Relaxed point defects in Mg2C (Fm-3m)

Each is one defect in a periodic cell, named by the atoms that it adds and removes. Nearby atoms may have rearranged, and its site needn't be the most stable one. Unless it was free, the lattice is the bulk crystal's, which may come from another functional.

One interstitial B atom (BC48Mg96, charge +1), relaxed in r2SCAN:
145
Lattice="5.4218 -10.8435 -5.4218 -5.4218 -5.4218 -10.8435 2.7109 10.8435 -8.1327" pbc="T T T"
C 2.707 -2.711 -21.688
Mg 1.354 -9.483 -20.332
Mg 1.354 -6.782 -20.332
Mg 1.352 -4.077 -20.332
Mg 4.061 -4.068 -20.328
Mg 1.364 -1.376 -20.322
C 2.708 -5.424 -18.976
C -0.003 -2.711 -18.978
C 5.42 -2.712 -18.974
C 2.711 -0.003 -18.975
C 0.008 2.713 -18.936
Mg 1.36 -12.19 -17.624
Mg 1.362 -9.481 -17.626
Mg 1.36 -6.779 -17.627
Mg -1.359 -4.061 -17.627
Mg 1.353 -4.066 -17.624
Mg 4.051 -4.066 -17.619
Mg -1.355 -1.358 -17.615
Mg 1.348 -1.36 -17.616
Mg 4.054 -1.36 -17.617
Mg -1.364 1.348 -17.6
Mg 1.364 1.346 -17.598
Mg -1.364 4.074 -17.601
C 0.002 -10.846 -16.268
C 2.711 -8.133 -16.263
C -0.001 -5.419 -16.269
C -2.711 -2.709 -16.263
C 2.703 -2.711 -16.265
C -0.004 0.005 -16.264
C 5.419 -0.003 -16.266
C -2.712 2.711 -16.267
C -0.004 5.421 -16.265
Mg -1.348 -12.222 -14.922
Mg 1.361 -12.203 -14.909
Mg -1.322 -9.518 -14.936
Mg 1.381 -9.496 -14.922
Mg 1.378 -6.767 -14.922
Mg 4.076 -6.777 -14.907
Mg -1.325 -6.745 -14.938
Mg 1.355 -4.061 -14.91
Mg 4.057 -4.066 -14.913
Mg -1.347 -4.041 -14.921
Mg 1.349 -1.352 -14.91
Mg 4.053 -1.358 -14.911
Mg -1.359 -1.341 -14.906
Mg 6.753 -1.348 -14.899
Mg -1.356 1.364 -14.899
Mg 1.35 1.356 -14.899
Mg 4.062 1.351 -14.909
Mg -1.357 4.065 -14.899
Mg 1.35 4.063 -14.901
C 2.711 -10.842 -13.555
B -2.712 -8.131 -13.571
C 0.038 -8.133 -13.557
C -2.712 -5.387 -13.554
C 2.71 -5.424 -13.556
C -0.004 -2.709 -13.557
C 5.421 -2.711 -13.557
C -2.711 0.008 -13.553
C 2.707 -0.001 -13.556
C 8.129 0.001 -13.553
C 5.419 2.71 -13.555
C 2.706 5.418 -13.556
C 0 2.713 -13.547
Mg 1.357 -12.206 -12.2
Mg -1.331 -9.512 -12.17
Mg 1.376 -9.498 -12.191
Mg 4.075 -9.483 -12.203
Mg -4.096 -6.752 -12.175
Mg -1.331 -6.75 -12.171
Mg 1.374 -6.766 -12.193
Mg 4.077 -6.777 -12.202
Mg 1.361 -4.06 -12.207
Mg 4.067 -4.067 -12.205
Mg -4.076 -4.045 -12.188
Mg -1.344 -4.044 -12.191
Mg 1.353 -1.354 -12.205
Mg 4.063 -1.36 -12.206
Mg 6.769 -1.363 -12.195
Mg -1.356 -1.343 -12.201
Mg 4.064 1.341 -12.198
Mg 6.771 1.345 -12.197
Mg -1.353 1.359 -12.193
Mg 1.356 1.353 -12.195
Mg 4.055 4.04 -12.209
Mg -1.357 4.067 -12.194
Mg 1.349 4.059 -12.192
Mg 1.332 6.767 -12.206
C 2.709 -2.713 -10.853
C 2.709 -8.131 -10.847
C 0.003 -5.418 -10.843
C 5.423 -5.42 -10.844
C -2.71 -2.712 -10.844
C 0.002 0 -10.843
C 5.42 -0.007 -10.845
C 2.714 2.708 -10.843
C -0.001 5.424 -10.843
C 5.421 5.386 -10.847
C 2.671 8.132 -10.843
Mg 1.357 -9.487 -9.483
Mg 4.062 -9.482 -9.488
Mg -1.346 -6.767 -9.466
Mg 1.361 -6.778 -9.484
Mg 4.069 -6.775 -9.492
Mg -4.067 -4.062 -9.483
Mg -1.356 -4.061 -9.484
Mg 1.359 -4.063 -9.498
Mg 4.066 -4.065 -9.5
Mg -1.353 -1.353 -9.49
Mg 1.359 -1.357 -9.502
Mg 4.065 -1.364 -9.501
Mg 4.069 1.343 -9.492
Mg -1.342 1.357 -9.487
Mg 1.361 1.352 -9.49
Mg 4.055 4.045 -9.478
Mg 1.355 4.061 -9.488
Mg 1.334 6.766 -9.476
Mg 4.041 6.752 -9.462
C -0.001 -8.132 -8.133
C 5.423 -8.133 -8.133
C 2.713 -5.419 -8.132
C 0.001 -2.712 -8.132
C 5.419 -2.711 -8.13
C 2.713 -0.006 -8.134
C 0.007 2.711 -8.134
C 2.71 5.42 -8.13
Mg 4.058 -9.486 -6.779
Mg 1.355 -6.784 -6.782
Mg 4.065 -6.783 -6.783
Mg -1.365 -4.065 -6.781
Mg 1.342 -4.078 -6.799
Mg 4.075 -4.076 -6.798
Mg -1.36 -1.357 -6.783
Mg 1.343 -1.344 -6.803
Mg 4.075 -1.347 -6.799
Mg 1.361 1.362 -6.783
Mg 1.357 4.067 -6.775
Mg 1.351 6.779 -6.772
C 2.701 -2.712 -5.453
C -0.003 0.003 -5.425
Mg 1.324 -4.1 -4.095
Mg -1.38 -1.347 -4.075
Mg 1.324 -1.328 -4.099
Mg 1.345 1.378 -4.077
Mg 1.358 4.078 -4.065

One interstitial B atom (BC48Mg96, charge +2, atomic moments summing to 0.6 μB), relaxed in r2SCAN:
145
Lattice="5.4218 -10.8435 -5.4218 -5.4218 -5.4218 -10.8435 2.7109 10.8435 -8.1327" pbc="T T T"
C 2.71 -2.712 -21.686
Mg 1.355 -9.486 -20.332
Mg 1.354 -6.777 -20.331
Mg 1.358 -4.073 -20.332
Mg 4.063 -4.066 -20.328
Mg 1.363 -1.373 -20.325
C 0.001 -8.132 -18.975
C 2.709 -5.421 -18.974
C -0.002 -2.713 -18.975
C 5.419 -2.711 -18.975
C 2.709 -0.002 -18.975
C 0.005 2.713 -18.929
Mg 1.356 -12.191 -17.619
Mg 1.357 -9.483 -17.623
Mg 1.36 -6.778 -17.625
Mg -1.356 -4.063 -17.624
Mg 1.35 -4.067 -17.621
Mg 4.057 -4.065 -17.62
Mg -1.358 -1.355 -17.617
Mg 1.352 -1.357 -17.618
Mg 4.054 -1.356 -17.621
Mg -1.36 1.351 -17.6
Mg 1.361 1.351 -17.6
Mg -1.362 4.075 -17.599
C 0.001 -10.847 -16.267
C 2.712 -8.134 -16.266
C 0 -5.418 -16.268
C 2.705 -2.71 -16.266
C -0.003 0.002 -16.262
C 5.419 -0.002 -16.265
C -2.715 2.711 -16.263
C 2.711 2.71 -16.263
C -0.002 5.423 -16.261
Mg -1.348 -12.223 -14.918
Mg 1.357 -12.201 -14.909
Mg -1.324 -9.521 -14.937
Mg 1.379 -9.495 -14.918
Mg 1.376 -6.769 -14.918
Mg 4.076 -6.778 -14.905
Mg -1.323 -6.744 -14.937
Mg 1.357 -4.062 -14.909
Mg 4.058 -4.066 -14.914
Mg -1.351 -4.041 -14.917
Mg 1.35 -1.353 -14.91
Mg 4.061 -1.358 -14.911
Mg -1.357 -1.342 -14.905
Mg 6.759 -1.349 -14.901
Mg -1.359 1.363 -14.899
Mg 1.355 1.357 -14.9
Mg 4.063 1.351 -14.909
Mg -1.354 4.067 -14.9
Mg 1.354 4.067 -14.9
C 2.713 -10.842 -13.554
B -2.71 -8.13 -13.586
C 0.037 -8.132 -13.555
C -2.712 -5.387 -13.555
C 2.712 -5.422 -13.555
C 0 -2.707 -13.555
C 5.422 -2.711 -13.553
C -2.712 0.005 -13.553
C 2.709 -0.001 -13.555
C 5.421 2.707 -13.556
C 2.708 5.417 -13.555
C 0.001 2.713 -13.547
Mg 1.358 -12.202 -12.2
Mg -1.335 -9.508 -12.173
Mg 1.371 -9.495 -12.191
Mg 4.073 -9.487 -12.198
Mg -4.088 -6.755 -12.174
Mg -1.335 -6.755 -12.171
Mg 1.372 -6.768 -12.192
Mg 4.071 -6.778 -12.199
Mg 1.357 -4.063 -12.203
Mg 4.069 -4.069 -12.203
Mg -4.075 -4.048 -12.189
Mg -1.346 -4.048 -12.189
Mg 1.356 -1.353 -12.202
Mg 4.063 -1.36 -12.204
Mg 6.776 -1.362 -12.196
Mg -1.359 -1.348 -12.2
Mg 4.069 1.344 -12.197
Mg 6.776 1.344 -12.2
Mg -1.352 1.358 -12.193
Mg 1.354 1.353 -12.196
Mg 4.058 4.042 -12.208
Mg -1.358 4.068 -12.194
Mg 1.355 4.062 -12.193
Mg 1.332 6.769 -12.205
C 2.71 -8.132 -10.844
C 0.001 -5.419 -10.842
C 5.422 -5.422 -10.844
C -2.711 -2.709 -10.841
C 2.71 -2.713 -10.85
C 0.002 0 -10.842
C 5.422 -0.005 -10.844
C 2.711 2.706 -10.841
C -0.002 5.421 -10.842
C 5.422 5.385 -10.846
C 2.671 8.132 -10.846
Mg 1.358 -9.486 -9.485
Mg 4.062 -9.486 -9.487
Mg -1.349 -6.77 -9.466
Mg 1.356 -6.779 -9.486
Mg 4.069 -6.777 -9.491
Mg -4.064 -4.064 -9.482
Mg -1.359 -4.062 -9.484
Mg 1.356 -4.067 -9.497
Mg 4.063 -4.067 -9.497
Mg -1.354 -1.353 -9.489
Mg 1.355 -1.358 -9.498
Mg 4.068 -1.362 -9.498
Mg 4.068 1.345 -9.491
Mg -1.347 1.356 -9.485
Mg 1.361 1.353 -9.488
Mg 4.061 4.048 -9.48
Mg 1.354 4.062 -9.487
Mg 1.34 6.768 -9.479
Mg 4.045 6.757 -9.465
C 5.421 -8.132 -8.133
C 2.712 -5.422 -8.133
C 0.001 -2.711 -8.131
C 2.712 -0.003 -8.133
C 0.005 2.71 -8.131
C 2.711 5.42 -8.13
Mg 4.063 -9.488 -6.777
Mg 1.357 -6.784 -6.78
Mg 4.063 -6.782 -6.782
Mg -1.359 -4.065 -6.778
Mg 1.344 -4.077 -6.797
Mg 4.075 -4.078 -6.798
Mg -1.36 -1.357 -6.779
Mg 1.346 -1.348 -6.798
Mg 4.073 -1.348 -6.798
Mg 1.355 1.359 -6.779
Mg 1.358 4.068 -6.775
Mg 1.351 6.778 -6.772
C 5.421 -10.843 -5.42
C 2.705 -2.713 -5.446
C -0.002 0.003 -5.424
C 2.711 2.714 -5.422
Mg 1.324 -4.099 -4.095
Mg -1.379 -1.35 -4.073
Mg 1.322 -1.325 -4.096
Mg 1.347 1.379 -4.073
Mg 1.353 4.076 -4.065

One interstitial Be atom (BeC20Mg40), loosely relaxed in r2SCAN:
61
Lattice="-2.7109 5.4218 8.1327 8.1327 5.4218 2.7109 -8.1327 5.4218 -2.7109" pbc="T T T"
Mg -6.779 6.774 -1.382
Mg -4.065 4.065 -1.324
C -2.707 2.711 0.003
C -5.416 5.449 -0.003
C 0 5.447 0.001
C -2.707 8.132 -0.003
C -0.001 10.816 0.004
Mg -1.359 4.071 1.324
Mg 1.351 4.068 1.326
Mg -6.731 6.733 1.318
Mg -4.072 4.063 1.358
Mg -4.033 6.775 1.351
Mg -1.35 6.782 1.356
Mg 1.365 6.776 1.385
Mg 4.068 6.775 1.384
Mg -4.031 9.488 1.352
Mg -1.349 9.487 1.358
Mg 1.365 9.486 1.384
C -0.006 2.713 2.728
C -2.717 5.396 2.705
C 2.717 5.395 2.708
Be -8.134 8.139 2.659
C -5.413 8.133 2.7
C -0.005 8.131 2.721
C -2.715 10.868 2.705
Mg -1.406 4.107 4.022
Mg 1.404 4.112 4.027
Mg 6.775 6.777 4.039
Mg -1.4 12.149 4.03
Mg -4.043 6.777 4.058
Mg -1.355 6.789 4.06
Mg 1.36 6.795 4.068
Mg 4.063 6.779 4.069
Mg -9.519 9.516 4.102
Mg -6.75 9.516 4.101
Mg -4.044 9.49 4.058
Mg -1.356 9.464 4.058
Mg 1.358 9.47 4.069
Mg -4.099 12.199 4.071
C -0.001 5.459 5.417
C -2.703 8.13 5.424
C 2.698 8.133 5.418
C -5.42 10.814 5.424
C -0.003 10.799 5.418
C -2.719 13.555 5.424
Mg -4.064 6.778 6.775
Mg -1.363 6.79 6.775
Mg 1.351 6.79 6.783
Mg -4.064 9.483 6.773
Mg -1.365 9.474 6.773
Mg 1.347 9.477 6.781
Mg 4.03 9.49 6.784
Mg -6.775 12.199 6.772
Mg -4.089 12.196 6.778
Mg -1.38 12.171 6.811
Mg 1.383 12.174 6.811
C 0.001 8.132 8.124
C 2.711 10.872 8.134
C 0.007 13.552 8.163
Mg 1.355 9.486 9.484
Mg 4.04 9.49 9.49

One interstitial Be atom (BeC20Mg40, charge +1, atomic moments summing to 0.4 μB), loosely relaxed in r2SCAN:
61
Lattice="-2.7109 5.4218 8.1327 8.1327 5.4218 2.7109 -8.1327 5.4218 -2.7109" pbc="T T T"
Mg -6.776 6.767 -1.381
Mg -4.059 4.07 -1.327
C -2.707 2.71 0.004
C -5.414 5.431 -0.005
C -0.002 5.431 0.004
C -2.709 8.132 -0.002
C -0.003 10.833 0.005
Mg -1.363 4.075 1.329
Mg 1.356 4.074 1.327
Mg -6.725 6.724 1.308
Mg -4.037 6.772 1.347
Mg -4.035 9.493 1.346
Mg -4.07 4.062 1.359
Mg -1.35 6.782 1.356
Mg 1.361 6.772 1.382
Mg 4.073 6.773 1.382
Mg -1.348 9.484 1.357
Mg 1.361 9.491 1.383
C -2.719 5.413 2.704
C 2.719 5.413 2.705
Be -8.126 8.14 2.658
C -5.469 8.133 2.702
C 0.004 8.131 2.722
C -2.717 10.851 2.704
C -0.004 2.712 2.777
Mg -1.412 4.115 4.018
Mg 1.411 4.119 4.017
Mg 6.77 6.771 4.042
Mg -1.408 12.146 4.023
Mg -4.045 6.771 4.063
Mg -1.356 6.791 4.056
Mg 1.364 6.794 4.067
Mg 4.063 6.78 4.07
Mg -9.525 9.523 4.109
Mg -6.74 9.525 4.11
Mg -4.044 9.495 4.063
Mg -1.355 9.468 4.055
Mg 1.362 9.47 4.069
Mg -4.098 12.193 4.067
C -0.001 5.399 5.417
C -2.703 8.131 5.415
C 2.697 8.132 5.427
C -5.418 10.832 5.426
C -0.002 10.858 5.418
C -2.671 13.554 5.423
Mg -4.065 6.779 6.774
Mg -1.368 6.789 6.773
Mg 1.35 6.789 6.786
Mg -4.064 9.483 6.773
Mg -1.367 9.475 6.773
Mg 1.348 9.475 6.785
Mg 4.033 9.494 6.78
Mg -6.778 12.2 6.774
Mg -4.088 12.192 6.783
Mg -1.389 12.164 6.818
Mg 1.39 12.163 6.819
C -0.009 8.131 8.122
C 2.713 10.854 8.136
C 0.006 13.554 8.111
Mg 1.354 9.485 9.484
Mg 4.043 9.492 9.493

One interstitial Be atom (BeC48Mg96, charge +2), relaxed in r2SCAN:
145
Lattice="5.4218 -10.8435 -5.4218 -5.4218 -5.4218 -10.8435 2.7109 10.8435 -8.1327" pbc="T T T"
C 2.704 -2.709 -21.686
Mg 1.353 -9.487 -20.331
Mg 1.354 -6.777 -20.332
Mg 1.352 -4.079 -20.333
Mg 4.058 -4.072 -20.324
Mg 1.366 -1.38 -20.318
C 2.707 -5.423 -18.974
C -0.005 -2.709 -18.984
C 5.42 -2.713 -18.97
C 2.714 -0.007 -18.969
Mg 1.359 -12.187 -17.623
Mg 1.363 -9.48 -17.625
Mg 1.36 -6.773 -17.627
Mg -1.359 -4.064 -17.629
Mg 1.352 -4.065 -17.626
Mg 4.049 -4.066 -17.618
Mg -1.356 -1.357 -17.613
Mg 1.346 -1.359 -17.616
Mg 4.049 -1.36 -17.617
Mg -1.371 1.344 -17.59
Mg 1.363 1.344 -17.592
Mg -1.372 4.077 -17.592
C 0.008 -10.852 -16.273
C 2.709 -8.128 -16.254
C 0.005 -5.411 -16.278
C -2.71 -2.712 -16.257
C 2.698 -2.71 -16.266
C -0.005 0.01 -16.265
C 5.42 -0.007 -16.265
C -2.708 2.711 -16.265
C 2.703 2.709 -16.265
C -0.004 5.417 -16.265
Mg -1.293 -9.552 -14.969
Mg -1.294 -6.711 -14.973
Mg -1.344 -12.229 -14.922
Mg 1.361 -12.202 -14.911
Mg 1.385 -9.498 -14.924
Mg 1.383 -6.762 -14.924
Mg 4.078 -6.777 -14.903
Mg 1.353 -4.059 -14.915
Mg 4.055 -4.067 -14.916
Mg -1.346 -4.034 -14.925
Mg 4.048 -1.362 -14.912
Mg -1.364 -1.336 -14.903
Mg 1.347 -1.35 -14.91
Mg 6.749 -1.347 -14.897
Mg 4.056 1.345 -14.903
Mg -1.358 1.366 -14.892
Mg 1.346 1.356 -14.894
Mg -1.36 4.065 -14.893
Mg 1.348 4.062 -14.895
C -2.711 -10.759 -13.555
C 2.709 -10.837 -13.555
Be -2.707 -8.128 -13.593
C -0.092 -8.132 -13.556
C -2.714 -5.51 -13.557
C 2.706 -5.43 -13.557
C -0.013 -2.71 -13.558
C 5.421 -2.716 -13.565
C -2.714 0.011 -13.551
C 2.705 -0.003 -13.556
C 2.701 5.412 -13.561
C 8.123 0.005 -13.548
C -0.002 2.715 -13.54
C 5.419 2.71 -13.549
Mg 1.356 -12.204 -12.198
Mg 1.377 -9.5 -12.187
Mg 4.076 -9.483 -12.203
Mg 1.377 -6.762 -12.188
Mg 4.077 -6.778 -12.201
Mg 1.359 -4.06 -12.208
Mg 4.065 -4.072 -12.206
Mg -4.081 -4.043 -12.186
Mg -1.344 -4.04 -12.189
Mg 1.352 -1.352 -12.204
Mg 4.059 -1.363 -12.208
Mg 6.767 -1.365 -12.194
Mg -1.356 -1.339 -12.202
Mg 4.064 1.336 -12.196
Mg 6.771 1.34 -12.196
Mg -1.351 1.361 -12.19
Mg 1.356 1.351 -12.194
Mg 4.053 4.035 -12.209
Mg -1.356 4.071 -12.192
Mg 1.35 4.06 -12.189
Mg 1.325 6.762 -12.21
Mg -1.305 -9.541 -12.141
Mg -4.123 -6.725 -12.142
Mg -1.304 -6.722 -12.142
C -2.712 -8.132 -10.917
C 2.708 -2.716 -10.857
C 2.707 -8.131 -10.849
C 0.004 -5.414 -10.837
C 5.421 -5.421 -10.845
C -2.711 -2.713 -10.849
C 0.002 0.002 -10.841
C 5.421 -0.011 -10.846
C 2.721 2.709 -10.839
C 0.002 5.429 -10.84
Mg 1.355 -9.49 -9.483
Mg 4.061 -9.484 -9.49
Mg -1.347 -6.765 -9.46
Mg 1.358 -6.777 -9.485
Mg 4.071 -6.772 -9.495
Mg -4.069 -4.064 -9.482
Mg -1.356 -4.061 -9.486
Mg 1.359 -4.063 -9.501
Mg 4.065 -4.065 -9.505
Mg 1.36 -1.357 -9.504
Mg 4.064 -1.365 -9.506
Mg -1.349 -1.347 -9.495
Mg 1.361 1.35 -9.488
Mg 4.072 1.339 -9.494
Mg -1.338 1.361 -9.485
Mg 4.053 4.04 -9.473
Mg 1.356 4.059 -9.483
Mg 1.33 6.761 -9.474
Mg 4.013 6.723 -9.429
C 5.425 -8.135 -8.134
C 2.711 -5.417 -8.13
C 0.005 -2.71 -8.13
C 5.413 -2.711 -8.13
C 2.712 -0.011 -8.13
C 0.01 2.71 -8.131
C 2.704 5.414 -8.122
Mg 4.057 -9.488 -6.777
Mg 1.352 -6.785 -6.78
Mg 4.066 -6.782 -6.782
Mg -1.363 -4.068 -6.78
Mg 1.342 -4.082 -6.802
Mg 4.081 -4.08 -6.805
Mg -1.36 -1.354 -6.782
Mg 1.342 -1.342 -6.805
Mg 4.08 -1.342 -6.808
Mg 1.359 1.36 -6.782
Mg 1.354 4.066 -6.772
Mg 1.348 6.773 -6.771
C -0.01 0.008 -5.431
C 2.708 -2.712 -5.32
Mg 1.292 -4.131 -4.122
Mg -1.388 -1.345 -4.079
Mg 1.29 -1.294 -4.127
Mg 1.341 1.384 -4.08
Mg 1.357 4.081 -4.064
C 0.084 -2.712 -2.713

One interstitial Al atom (AlC20Mg40, charge +3), relaxed in r2SCAN:
61
Lattice="-2.7109 5.4218 8.1327 8.1327 5.4218 2.7109 -8.1327 5.4218 -2.7109" pbc="T T T"
Mg -6.779 6.76 -1.393
Mg -4.076 6.776 -1.356
Mg -4.04 4.081 -1.315
C -0.016 0.027 0.018
C -2.71 2.712 0.001
C -5.403 5.393 -0.02
C -0.014 5.395 0.019
C -2.71 8.131 -0.002
Mg -1.383 4.086 1.309
Mg 1.354 4.08 1.312
Mg -6.675 6.673 1.253
Mg -4.022 6.761 1.328
Mg -4.02 9.505 1.325
Mg -4.066 4.066 1.367
Mg 4.055 4.064 1.353
Mg -1.342 6.781 1.355
Mg 1.359 6.762 1.4
Mg 4.093 6.76 1.397
Mg -1.34 9.488 1.352
Mg 1.363 9.5 1.392
C -2.732 5.45 2.692
C 2.728 5.449 2.69
Al -8.135 8.135 2.684
C -5.57 8.134 2.699
C 0.027 8.131 2.727
C -2.731 10.814 2.692
C -0.011 2.708 2.874
Mg -1.468 4.161 3.962
Mg 1.46 4.163 3.958
Mg -1.345 6.796 4.045
Mg 6.75 6.762 4.026
Mg -1.347 9.454 4.04
Mg -1.465 12.09 3.972
Mg -4.028 6.764 4.062
Mg 1.376 6.799 4.078
Mg 4.067 6.779 4.078
Mg -4.029 9.503 4.061
Mg 1.377 9.458 4.075
Mg -4.11 12.185 4.068
Mg -9.582 9.583 4.168
Mg -6.678 9.584 4.161
C -0.001 5.275 5.418
C -2.696 8.132 5.394
C 2.693 8.131 5.448
C -5.403 10.87 5.436
C -0.001 10.985 5.421
C -2.561 13.552 5.43
Mg -4.069 6.777 6.766
Mg -1.38 6.804 6.768
Mg 1.343 6.804 6.801
Mg -4.067 9.485 6.761
Mg -1.38 9.467 6.764
Mg 1.341 9.468 6.796
Mg 4.02 9.504 6.779
Mg -4.104 12.18 6.803
Mg -1.447 12.109 6.885
Mg 1.456 12.111 6.875
C 0.01 13.555 7.998
C -0.029 8.134 8.116
C 2.729 10.817 8.148
Mg 4.025 9.503 9.513

One interstitial Al atom (AlC20Mg40, charge +1), relaxed in r2SCAN:
61
Lattice="-2.7109 5.4218 8.1327 8.1327 5.4218 2.7109 -8.1327 5.4218 -2.7109" pbc="T T T"
Mg -4.034 4.038 -1.254
Mg -6.749 6.802 -1.345
C -2.678 2.706 0.02
C -5.389 5.423 0.009
C -2.689 8.133 -0.01
C 0.009 10.832 0.026
Mg 1.362 4.113 1.203
Mg -1.354 4.056 1.298
Mg -6.737 6.571 1.343
Mg -4.062 6.818 1.331
Mg -1.352 6.754 1.335
Mg 1.373 6.813 1.338
Mg -1.254 9.45 1.333
Mg -3.891 9.532 1.324
Mg -4.072 4.095 1.398
Mg 4.087 6.766 1.362
Mg 1.425 9.512 1.431
Al -8.01 8.439 2.501
C 2.784 5.434 2.638
C -2.76 5.438 2.671
C -5.474 8.15 2.681
C 0.008 8.085 2.715
C -2.686 10.844 2.701
C 0.019 2.732 2.824
Mg 1.665 4.086 3.8
Mg -1.596 4.145 3.942
Mg 1.364 6.702 4.037
Mg -1.371 6.785 4.036
Mg -1.329 9.449 4.022
Mg -4.018 9.468 4.037
Mg -4.079 6.74 4.059
Mg 6.781 6.749 4.068
Mg 4.077 6.811 4.061
Mg 1.345 9.353 4.107
Mg -1.402 12.118 4.056
Mg -4.081 12.173 4.063
Mg -9.59 9.447 4.197
Mg -6.673 9.537 4.252
C 0.021 5.229 5.381
C -2.707 8.084 5.396
C 2.686 8.08 5.418
C -0.006 10.675 5.401
C -5.384 10.832 5.443
C -2.777 13.566 5.408
Mg -1.375 9.418 6.685
Mg -4.055 9.496 6.746
Mg -1.366 6.714 6.785
Mg -4.062 6.79 6.777
Mg 1.368 6.776 6.774
Mg 3.928 9.449 6.803
Mg 1.284 9.465 6.778
Mg -1.33 12.136 6.753
Mg -6.748 12.171 6.765
Mg -4.044 12.217 6.77
Mg 1.354 12.158 6.816
C -0.007 8.093 8.107
C -2.703 10.847 8.101
C 2.692 10.849 8.127
C 0.029 13.567 8.225
Mg 1.348 9.461 9.472
Mg 4.015 9.505 9.482

One interstitial Al atom (AlC20Mg40, charge +2, atomic moments summing to 0.4 μB), loosely relaxed in r2SCAN:
61
Lattice="-2.7109 5.4218 8.1327 8.1327 5.4218 2.7109 -8.1327 5.4218 -2.7109" pbc="T T T"
Mg -6.755 6.796 -1.359
Mg -4.03 4.045 -1.257
C -2.68 2.705 0.018
C -5.391 5.408 0.003
C -2.693 8.131 -0.01
C 0.007 10.838 0.024
Mg 1.376 4.119 1.205
Mg -1.354 4.062 1.294
Mg -6.726 6.568 1.317
Mg -4.056 6.811 1.333
Mg -1.353 6.754 1.336
Mg -1.263 9.447 1.34
Mg -3.895 9.546 1.307
Mg -4.066 4.095 1.393
Mg 1.376 6.809 1.354
Mg 4.095 6.761 1.369
Mg 1.416 9.515 1.419
Al -7.995 8.404 2.505
C 2.779 5.442 2.642
C -2.755 5.441 2.677
C -5.564 8.136 2.685
C 0.017 8.088 2.717
C -2.694 10.832 2.702
C 0.016 2.718 2.89
Mg 1.637 4.108 3.816
Mg -1.568 4.149 3.948
Mg 1.362 6.714 4.045
Mg -1.376 6.79 4.029
Mg -1.333 9.445 4.023
Mg -4.021 9.467 4.038
Mg -1.416 12.107 4.048
Mg -4.07 6.732 4.067
Mg 6.769 6.739 4.06
Mg 4.068 6.815 4.06
Mg 1.36 9.356 4.09
Mg -4.09 12.166 4.061
Mg -9.584 9.471 4.182
Mg -6.676 9.549 4.238
C 0.021 5.201 5.386
C -2.705 8.091 5.389
C 2.687 8.086 5.426
C -0.002 10.75 5.404
C -5.387 10.838 5.442
C -2.702 13.556 5.413
Mg -1.377 9.425 6.694
Mg -4.055 9.495 6.749
Mg -1.367 6.73 6.783
Mg -4.056 6.789 6.78
Mg 1.372 6.781 6.785
Mg 1.295 9.458 6.773
Mg 3.942 9.451 6.8
Mg -1.347 12.132 6.779
Mg 1.368 12.135 6.828
Mg -6.754 12.17 6.769
Mg -4.056 12.209 6.771
C -0.013 8.099 8.104
C -2.701 10.84 8.107
C 2.699 10.837 8.128
C 0.024 13.558 8.146
Mg 1.353 9.461 9.463
Mg 4.016 9.509 9.49

One interstitial Zn atom (C20Mg40Zn), loosely relaxed in r2SCAN:
61
Lattice="-2.7109 5.4218 8.1327 8.1327 5.4218 2.7109 -8.1327 5.4218 -2.7109" pbc="T T T"
Mg -6.788 6.779 -1.395
Mg -4.078 6.774 -1.355
Mg -4.065 4.062 -1.313
C -2.71 2.71 0
C -5.413 5.438 -0.003
C -0.007 5.437 -0.002
C -2.711 8.132 -0.002
C -0.008 10.825 0.002
Mg -1.358 4.067 1.309
Mg 1.344 4.063 1.314
Mg -6.713 6.723 1.294
Mg -4.065 4.066 1.368
Mg 4.053 4.066 1.356
Mg -4.023 6.778 1.352
Mg -1.342 6.779 1.352
Mg 1.368 6.778 1.396
Mg 4.067 6.776 1.397
Mg -4.023 9.485 1.353
Mg -1.342 9.49 1.354
Mg 1.368 9.484 1.393
C -0.008 2.714 2.641
C -2.713 5.405 2.701
C 2.719 5.406 2.711
Zn -8.133 8.134 2.699
C -5.349 8.132 2.703
C -0.005 8.131 2.718
C -2.713 10.858 2.701
Mg -1.42 4.114 3.997
Mg 1.418 4.124 4.006
Mg 6.776 6.781 4.025
Mg -1.415 12.135 4.006
Mg -4.026 6.781 4.053
Mg -1.339 6.792 4.063
Mg 1.36 6.8 4.082
Mg 4.068 6.776 4.078
Mg -9.551 9.539 4.123
Mg -6.722 9.543 4.126
Mg -4.03 9.486 4.053
Mg -1.342 9.458 4.061
Mg 1.357 9.466 4.08
Mg -4.106 12.203 4.076
C 0.002 5.504 5.421
C -2.703 8.131 5.425
C 2.702 8.134 5.417
C -5.421 10.826 5.429
C -0.003 10.759 5.419
C -2.783 13.554 5.426
Mg -4.067 6.775 6.765
Mg -1.359 6.798 6.762
Mg 1.341 6.801 6.781
Mg -4.069 9.487 6.762
Mg -1.361 9.466 6.761
Mg 1.337 9.471 6.779
Mg 4.023 9.487 6.79
Mg -1.412 12.146 6.836
Mg -4.106 12.201 6.777
Mg 1.416 12.151 6.839
C 0.004 8.132 8.124
C 2.711 10.86 8.14
C 0.007 13.551 8.209
Mg 4.024 9.486 9.489
